Relaxed structures from a DFT study of these cases:
- tricarbonyl(trimethylenemethane)ruthenium adsorbed on a full inhibitor layer of butylamine (bound by BuNH2 → C4H10N* + ½ H2; 5.6 per nm²) on bare TiN(100)
- the reaction [C4H10N]* + Ru(tmm)(CO)3 → [C4H10N]Ru(tmm)(CO)2* + CO (Ru(tmm)(CO)3 = tricarbonyl(trimethylenemethane)ruthenium) at a full inhibitor layer of butylamine (bound by BuNH2 → C4H10N* + ½ H2; 5.6 per nm²) on bare TiN(100)
- the reaction Ru(tmm)(CO)3 → Ru(tmm)(CO)2* + CO* (Ru(tmm)(CO)3 = tricarbonyl(trimethylenemethane)ruthenium) at a full inhibitor layer of butylamine (bound by BuNH2 → C4H10N* + ½ H2; 5.6 per nm²) on bare TiN(100)
- tricarbonyl(trimethylenemethane)ruthenium adsorbed on a full inhibitor layer of butylamine (bound by BuNH2 → C4H10N* + ½ H2; 5.6 per nm²), less one molecule per cell, on bare TiN(100)
- the reaction [C4H10N]* + Ru(tmm)(CO)3 → [C4H10N]Ru(tmm)(CO)2* + CO (Ru(tmm)(CO)3 = tricarbonyl(trimethylenemethane)ruthenium) at a full inhibitor layer of butylamine (bound by BuNH2 → C4H10N* + ½ H2; 5.6 per nm²), less one molecule per cell, on bare TiN(100)

They can include metastable forms and reference structures, such as a clean host or a free molecule. Learned potentials proposed many of the starting structures, and made any amorphous part.

A slab (C43H96N89O3RuTi80), relaxed in r2SCAN+rVV10 with the first 80 atoms held:
312
Lattice="13.3585 0 0 0 13.3585 0 0 0 30" pbc="T T F"
N 0 0 6
N 6.679 0 6
Ti 4.676 0.668 6
Ti 11.355 0.668 6
N 2.672 1.336 6
N 9.351 1.336 6
Ti 0.668 2.004 6
Ti 7.347 2.004 6
N 5.343 2.672 6
N 12.023 2.672 6
Ti 3.34 3.34 6
Ti 10.019 3.34 6
N 1.336 4.008 6
N 8.015 4.008 6
Ti 6.011 4.676 6
Ti 12.691 4.676 6
N 4.008 5.343 6
N 10.687 5.343 6
Ti 2.004 6.011 6
Ti 8.683 6.011 6
N 0 6.679 6
N 6.679 6.679 6
Ti 4.676 7.347 6
Ti 11.355 7.347 6
N 2.672 8.015 6
N 9.351 8.015 6
Ti 0.668 8.683 6
Ti 7.347 8.683 6
N 5.343 9.351 6
N 12.023 9.351 6
Ti 3.34 10.019 6
Ti 10.019 10.019 6
N 1.336 10.687 6
N 8.015 10.687 6
Ti 6.011 11.355 6
Ti 12.691 11.355 6
N 4.008 12.023 6
N 10.687 12.023 6
Ti 2.004 12.691 6
Ti 8.683 12.691 6
Ti 0 0 8.112
Ti 6.679 0 8.112
N 4.676 0.668 8.112
N 11.355 0.668 8.112
Ti 2.672 1.336 8.112
Ti 9.351 1.336 8.112
N 0.668 2.004 8.112
N 7.347 2.004 8.112
Ti 5.343 2.672 8.112
Ti 12.023 2.672 8.112
N 3.34 3.34 8.112
N 10.019 3.34 8.112
Ti 1.336 4.008 8.112
Ti 8.015 4.008 8.112
N 6.011 4.676 8.112
N 12.691 4.676 8.112
Ti 4.008 5.343 8.112
Ti 10.687 5.343 8.112
N 2.004 6.011 8.112
N 8.683 6.011 8.112
Ti 0 6.679 8.112
Ti 6.679 6.679 8.112
N 4.676 7.347 8.112
N 11.355 7.347 8.112
Ti 2.672 8.015 8.112
Ti 9.351 8.015 8.112
N 0.668 8.683 8.112
N 7.347 8.683 8.112
Ti 5.343 9.351 8.112
Ti 12.023 9.351 8.112
N 3.34 10.019 8.112
N 10.019 10.019 8.112
Ti 1.336 10.687 8.112
Ti 8.015 10.687 8.112
N 6.011 11.355 8.112
N 12.691 11.355 8.112
Ti 4.008 12.023 8.112
Ti 10.687 12.023 8.112
N 2.004 12.691 8.112
N 8.683 12.691 8.112
N 0 0.003 10.235
Ti 4.682 0.667 10.238
Ti 11.361 0.689 10.227
N 9.353 1.34 10.241
Ti 0.677 2.005 10.233
Ti 7.351 1.999 10.224
N 5.348 2.672 10.234
Ti 3.345 3.342 10.229
Ti 10.009 3.361 10.243
N 1.335 4.01 10.244
N 8.02 4.01 10.246
Ti 6.028 4.676 10.221
N 10.691 5.343 10.246
Ti 2.014 6.008 10.233
Ti 8.705 6.018 10.235
N 6.682 6.68 10.235
Ti 4.666 7.344 10.236
Ti 11.342 7.336 10.246
N 2.67 8.014 10.219
N 9.349 8.014 10.248
Ti 0.658 8.653 10.21
Ti 7.339 8.689 10.224
N 5.345 9.348 10.25
N 12.018 9.348 10.23
Ti 3.373 10.002 10.215
Ti 10.01 9.999 10.23
N 1.331 10.692 10.24
N 8.014 10.689 10.24
Ti 6.008 11.354 10.232
Ti 12.639 11.373 10.223
N 4.007 12.023 10.236
Ti 2.016 12.727 10.214
Ti 8.688 12.688 10.235
N 2.68 1.343 10.254
N 12.024 2.678 10.258
Ti 12.677 4.672 10.256
N 4.013 5.344 10.254
N 13.357 6.669 10.28
N 10.674 12.024 10.256
N 6.68 13.354 10.255
Ti 9.345 1.348 12.223
Ti 5.362 2.669 12.217
Ti 1.334 4.014 12.235
Ti 6.683 6.694 12.216
Ti 2.677 8.019 12.214
Ti 12.007 9.354 12.21
Ti 1.318 10.687 12.204
Ti 8.011 10.676 12.224
Ti 3.994 12.015 12.221
Ti 0.009 13.354 12.218
N 11.363 0.682 12.31
N 0.696 1.992 12.319
N 7.354 1.997 12.291
N 9.988 3.341 12.347
N 3.359 3.358 12.311
N 6.04 4.678 12.292
Ti 10.693 5.34 12.295
N 2 6.018 12.341
N 8.68 6.027 12.306
N 11.374 7.358 12.338
N 0.664 8.709 12.278
N 7.341 8.694 12.288
N 3.313 10.028 12.325
N 10.003 9.981 12.342
N 6.001 11.326 12.331
N 2 12.675 12.335
N 4.674 0.667 12.368
N 12.703 4.673 12.381
N 4.675 7.339 12.37
N 12.686 11.357 12.38
N 8.674 12.697 12.37
Ti 0.029 6.708 12.452
Ti 2.686 1.348 12.582
Ti 12.023 2.648 12.573
Ti 7.994 4.012 12.597
Ti 4.02 5.327 12.565
Ti 9.33 8.012 12.611
Ti 5.343 9.364 12.606
Ti 10.686 12.029 12.561
Ti 6.692 13.356 12.582
H 2.044 8.195 14.223
N 2.661 1.442 14.506
N 12.094 2.514 14.48
N 7.736 4.003 14.503
N 4.113 5.112 14.487
N 9.18 7.763 14.501
N 5.352 9.283 14.518
N 10.597 11.992 14.485
N 6.639 13.351 14.505
O 10.697 5.296 14.553
H 12.711 7.871 14.616
H 0.421 9.992 14.558
H 8.972 6.795 14.73
N 0.159 7.247 14.651
H 3.748 4.23 14.836
H 6.789 4.239 14.794
H 5.695 0.061 14.87
H 12.147 0.489 14.916
H 1.717 1.479 14.877
H 4.878 8.455 14.868
H 9.755 12.357 14.91
H 12.175 3.408 14.956
C 1.29 8.095 15.033
H 1.622 12.265 15.078
H 11.533 10.264 15.212
H 6.482 10.871 15.209
H 8.495 0.442 15.347
H 5.639 6.314 15.295
H 2.91 10.152 15.29
C 12.386 1.443 15.399
H 4.501 1.982 15.36
H 9.558 3.48 15.354
H 1.918 4.943 15.422
C 11.518 5.537 15.355
C 0.883 9.498 15.428
H 12.46 11.732 15.407
H 9.04 9.562 15.542
C 11.436 11.336 15.459
C 3.621 1.355 15.583
C 8.496 3.432 15.599
C 4.638 5.928 15.559
C 6.048 9.947 15.601
C 7.584 13.229 15.586
H 4.01 0.324 15.68
H 0.103 1.414 15.655
H 8.265 2.365 15.715
H 0.756 3.544 15.715
H 4.01 6.826 15.71
C 9.41 8.537 15.695
H 7.915 12.183 15.726
H 1.863 7.637 15.834
H 10.49 8.639 15.897
C 2.048 10.315 15.948
C 1.113 4.52 16.017
H 6.876 9.322 15.96
C 1.786 11.807 16.061
H 0.091 9.429 16.18
Ru 12.916 6.038 16.431
H 4.493 11.118 16.517
H 2.64 12.313 16.514
H 10.645 1.079 16.627
C 11.615 1.58 16.715
H 5.333 4.285 16.743
H 8.128 5.212 16.731
H 7.729 7.666 16.723
H 0.915 12.028 16.681
H 6.697 1.405 16.79
H 11.371 2.636 16.845
H 2.661 2.792 16.844
C 5.118 10.257 16.776
C 7.014 0.361 16.906
C 3.015 1.761 16.918
C 8.215 4.138 16.924
C 4.717 5.181 16.881
C 8.773 7.928 16.94
H 4.433 9.408 16.886
H 2.335 9.919 16.928
H 9.915 11.028 16.939
C 10.916 11.469 16.884
H 2.121 1.146 17.085
H 3.716 4.824 17.143
H 10.786 12.528 17.115
H 6.101 13.149 17.119
H 9.286 6.986 17.172
H 7.235 3.815 17.298
H 2.32 6.607 17.267
C 1 4.894 17.398
H 12.681 3.571 17.745
H 10.207 4.355 17.693
C 1.439 6.198 17.745
C 12.013 7.12 17.672
H 11.857 9.743 17.741
H 12.597 0.018 17.841
H 8.888 0.807 17.835
H 6.325 6.241 17.833
H 12.838 11.179 17.816
C 12.385 1.087 17.936
H 8.298 9.78 17.889
C 11.811 10.817 17.93
H 0.006 1.58 17.952
H 4.812 2.271 17.985
C 9.259 3.9 18.005
C 13.122 4.515 18.015
C 5.27 6.02 18.024
H 4.754 6.989 18.047
H 6.565 11.245 18.046
C 7.981 0.243 18.073
C 3.932 1.633 18.122
H 9.449 2.827 18.099
C 8.85 8.867 18.131
C 5.776 10.491 18.125
H 4.311 0.608 18.194
H 8.301 12.559 18.186
H 9.886 9.165 18.266
H 6.264 9.568 18.446
H 1.232 6.564 18.744
O 11.563 7.534 18.655
H 4.269 11.85 18.901
H 12.906 4.869 19.016
C 11.664 1.366 19.248
C 4.76 10.913 19.179
H 10.683 0.885 19.276
H 7.069 1.791 19.281
H 2.809 3.022 19.345
H 8.574 5.514 19.273
H 7.356 7.82 19.326
H 3.978 10.157 19.288
C 7.387 0.75 19.379
C 3.216 2.009 19.411
H 11.504 2.439 19.385
H 5.577 4.337 19.355
C 8.842 4.46 19.356
C 5.12 5.33 19.372
C 8.342 8.28 19.439
C 11.357 11.069 19.363
H 10.304 10.813 19.5
H 2.379 1.332 19.603
H 4.064 5.202 19.625
H 11.473 12.119 19.631
H 6.509 0.164 19.663
H 7.97 3.931 19.75
H 9.027 7.516 19.809
H 12.237 1.002 20.104
H 9.643 4.377 20.094
H 11.936 10.474 20.071
H 8.106 0.697 20.198
H 5.595 5.899 20.174
H 8.261 9.049 20.212
H 5.224 11.055 20.157
H 3.881 1.972 20.276
C 0.075 3.728 21.526
O 0.944 3.035 21.712

A slab (C42H96N89O2RuTi80), relaxed in r2SCAN+rVV10 with the first 80 atoms held:
310
Lattice="13.3585 0 0 0 13.3585 0 0 0 30" pbc="T T F"
N 0 0 6
N 6.679 0 6
Ti 4.676 0.668 6
Ti 11.355 0.668 6
N 2.672 1.336 6
N 9.351 1.336 6
Ti 0.668 2.004 6
Ti 7.347 2.004 6
N 5.343 2.672 6
N 12.023 2.672 6
Ti 3.34 3.34 6
Ti 10.019 3.34 6
N 1.336 4.008 6
N 8.015 4.008 6
Ti 6.011 4.676 6
Ti 12.691 4.676 6
N 4.008 5.343 6
N 10.687 5.343 6
Ti 2.004 6.011 6
Ti 8.683 6.011 6
N 0 6.679 6
N 6.679 6.679 6
Ti 4.676 7.347 6
Ti 11.355 7.347 6
N 2.672 8.015 6
N 9.351 8.015 6
Ti 0.668 8.683 6
Ti 7.347 8.683 6
N 5.343 9.351 6
N 12.023 9.351 6
Ti 3.34 10.019 6
Ti 10.019 10.019 6
N 1.336 10.687 6
N 8.015 10.687 6
Ti 6.011 11.355 6
Ti 12.691 11.355 6
N 4.008 12.023 6
N 10.687 12.023 6
Ti 2.004 12.691 6
Ti 8.683 12.691 6
Ti 0 0 8.112
Ti 6.679 0 8.112
N 4.676 0.668 8.112
N 11.355 0.668 8.112
Ti 2.672 1.336 8.112
Ti 9.351 1.336 8.112
N 0.668 2.004 8.112
N 7.347 2.004 8.112
Ti 5.343 2.672 8.112
Ti 12.023 2.672 8.112
N 3.34 3.34 8.112
N 10.019 3.34 8.112
Ti 1.336 4.008 8.112
Ti 8.015 4.008 8.112
N 6.011 4.676 8.112
N 12.691 4.676 8.112
Ti 4.008 5.343 8.112
Ti 10.687 5.343 8.112
N 2.004 6.011 8.112
N 8.683 6.011 8.112
Ti 0 6.679 8.112
Ti 6.679 6.679 8.112
N 4.676 7.347 8.112
N 11.355 7.347 8.112
Ti 2.672 8.015 8.112
Ti 9.351 8.015 8.112
N 0.668 8.683 8.112
N 7.347 8.683 8.112
Ti 5.343 9.351 8.112
Ti 12.023 9.351 8.112
N 3.34 10.019 8.112
N 10.019 10.019 8.112
Ti 1.336 10.687 8.112
Ti 8.015 10.687 8.112
N 6.011 11.355 8.112
N 12.691 11.355 8.112
Ti 4.008 12.023 8.112
Ti 10.687 12.023 8.112
N 2.004 12.691 8.112
N 8.683 12.691 8.112
N 0 0.002 10.235
Ti 4.683 0.667 10.238
Ti 11.361 0.687 10.227
N 9.353 1.34 10.241
Ti 0.675 2.005 10.234
Ti 7.351 1.999 10.224
N 5.348 2.672 10.234
Ti 3.344 3.34 10.23
Ti 10.01 3.361 10.243
N 1.335 4.01 10.245
N 8.02 4.01 10.246
Ti 6.028 4.675 10.22
N 10.69 5.343 10.246
Ti 2.014 6.008 10.234
Ti 8.705 6.018 10.234
N 6.682 6.68 10.234
Ti 4.665 7.344 10.236
Ti 11.343 7.336 10.246
N 2.67 8.013 10.219
N 9.349 8.014 10.248
Ti 0.658 8.653 10.209
Ti 7.338 8.689 10.224
N 5.345 9.348 10.249
N 12.017 9.348 10.231
Ti 3.374 10.002 10.215
Ti 10.01 9.999 10.23
N 1.331 10.692 10.24
N 8.014 10.689 10.24
Ti 6.009 11.354 10.232
Ti 12.639 11.372 10.223
N 4.007 12.023 10.236
Ti 2.016 12.728 10.215
Ti 8.689 12.688 10.234
N 2.679 1.343 10.255
N 12.024 2.677 10.259
Ti 12.677 4.672 10.256
N 4.013 5.343 10.255
N 13.357 6.669 10.281
N 10.674 12.024 10.256
N 6.681 13.354 10.255
Ti 9.345 1.348 12.223
Ti 5.363 2.668 12.218
Ti 1.332 4.014 12.238
Ti 6.682 6.695 12.215
Ti 2.678 8.019 12.214
Ti 12.006 9.354 12.21
Ti 1.319 10.687 12.204
Ti 8.012 10.676 12.224
Ti 3.994 12.015 12.221
Ti 0.008 13.353 12.217
N 11.362 0.679 12.308
N 0.693 1.992 12.323
N 7.354 1.997 12.292
N 9.989 3.341 12.347
N 3.358 3.356 12.315
N 6.041 4.678 12.289
Ti 10.693 5.339 12.294
N 1.999 6.018 12.343
N 8.679 6.026 12.304
N 11.374 7.358 12.339
N 0.664 8.709 12.276
N 7.34 8.694 12.288
N 3.313 10.027 12.326
N 10.003 9.982 12.345
N 6.001 11.326 12.329
N 1.999 12.676 12.336
N 4.675 0.666 12.365
N 12.702 4.673 12.38
N 4.675 7.339 12.368
N 12.686 11.356 12.378
N 8.675 12.697 12.37
Ti 0.029 6.71 12.455
Ti 2.687 1.348 12.586
Ti 12.021 2.646 12.574
Ti 7.992 4.013 12.596
Ti 4.022 5.326 12.561
Ti 9.33 8.011 12.609
Ti 5.344 9.365 12.606
Ti 10.686 12.028 12.567
Ti 6.693 13.355 12.582
H 2.057 8.193 14.227
N 2.672 1.421 14.51
N 12.077 2.503 14.482
N 7.726 4.008 14.501
N 4.128 5.117 14.483
N 9.178 7.755 14.497
N 5.356 9.286 14.517
H 0.443 10.008 14.548
N 10.61 11.993 14.492
N 6.643 13.346 14.504
O 10.681 5.291 14.553
N 0.161 7.263 14.648
H 12.714 7.888 14.622
H 8.959 6.788 14.72
H 3.758 4.241 14.84
H 6.78 4.247 14.791
H 5.699 0.048 14.871
H 12.282 0.482 14.903
H 1.729 1.378 14.883
H 4.866 8.466 14.867
H 9.795 12.402 14.93
H 12.09 3.395 14.969
C 1.296 8.105 15.032
H 1.639 12.267 15.079
H 11.548 10.257 15.185
H 6.499 10.862 15.212
H 8.496 0.445 15.345
H 9.543 3.459 15.347
H 1.923 5.008 15.32
C 11.517 5.536 15.338
H 5.639 6.344 15.278
H 2.927 10.157 15.294
C 12.431 1.45 15.398
H 4.503 2.001 15.352
C 0.897 9.511 15.42
H 12.472 11.72 15.416
H 0.781 3.58 15.548
C 4.645 5.943 15.549
C 11.447 11.323 15.456
C 3.634 1.365 15.587
C 8.48 3.421 15.593
H 9.059 9.545 15.554
C 6.06 9.939 15.601
C 7.592 13.222 15.582
H 4.039 0.342 15.7
H 0.14 1.509 15.68
H 8.237 2.355 15.699
H 4.005 6.833 15.702
C 9.423 8.518 15.696
H 7.932 12.177 15.712
H 1.859 7.649 15.841
C 1.134 4.541 15.901
H 10.506 8.61 15.89
C 2.064 10.32 15.949
H 6.887 9.308 15.952
C 1.805 11.813 16.062
H 0.099 9.448 16.166
Ru 12.926 6.02 16.405
H 4.516 11.115 16.526
H 2.661 12.319 16.51
H 10.68 0.975 16.569
C 11.626 1.511 16.697
H 5.378 4.318 16.734
H 8.105 5.188 16.744
H 7.744 7.646 16.721
H 0.936 12.035 16.684
H 6.689 1.381 16.797
H 2.649 2.801 16.831
C 5.137 10.249 16.78
C 7.02 0.341 16.906
C 3.025 1.779 16.919
H 11.336 2.552 16.853
C 8.211 4.114 16.928
C 4.745 5.201 16.873
C 8.789 7.901 16.938
H 4.448 9.404 16.891
H 2.344 9.92 16.928
H 9.93 10.972 16.932
C 10.927 11.42 16.884
H 2.145 1.148 17.099
H 3.752 4.825 17.141
H 10.792 12.472 17.14
H 6.117 13.116 17.121
H 2.333 6.58 17.229
H 9.3 6.955 17.161
H 7.245 3.774 17.323
C 1.034 4.848 17.298
H 12.733 3.495 17.603
H 10.217 4.356 17.652
C 1.462 6.142 17.698
C 12.03 7.06 17.686
H 11.868 9.68 17.716
H 8.887 0.819 17.832
H 6.331 6.311 17.798
H 12.859 11.11 17.79
H 12.609 13.309 17.827
C 12.39 1.017 17.922
H 0.007 1.516 17.948
C 13.169 4.428 17.915
H 8.329 9.75 17.9
C 11.831 10.753 17.914
H 4.819 2.337 17.966
C 9.283 3.885 17.983
C 5.288 6.056 18.008
H 4.741 7.008 18.04
H 6.591 11.228 18.048
C 7.994 0.232 18.068
C 3.952 1.684 18.119
H 9.492 2.815 18.064
C 8.872 8.831 18.137
C 5.801 10.476 18.128
H 4.351 0.668 18.202
H 8.337 12.554 18.17
H 9.912 9.118 18.275
H 6.288 9.551 18.443
H 1.266 6.46 18.716
O 11.58 7.456 18.677
H 12.975 4.722 18.94
H 4.295 11.832 18.913
C 11.658 1.294 19.229
C 4.79 10.896 19.187
H 10.683 0.802 19.255
H 7.046 1.746 19.292
H 2.821 3.07 19.342
H 5.678 4.389 19.337
C 8.891 4.426 19.349
H 8.576 5.468 19.278
H 7.366 7.796 19.325
H 4.011 10.138 19.301
C 7.393 0.713 19.38
C 3.242 2.064 19.411
H 11.488 2.365 19.357
C 5.184 5.363 19.359
C 8.358 8.241 19.441
C 11.396 10.997 19.354
H 10.338 10.769 19.498
H 2.417 1.377 19.617
H 4.138 5.196 19.629
H 11.544 12.04 19.635
H 6.532 0.102 19.664
H 8.057 3.861 19.774
H 9.033 7.466 19.805
H 11.966 10.377 20.049
H 12.231 0.943 20.09
H 9.721 4.375 20.057
H 8.118 0.673 20.196
H 5.649 5.951 20.153
H 8.288 9.007 20.218
H 5.26 11.039 20.162
H 3.919 2.041 20.267
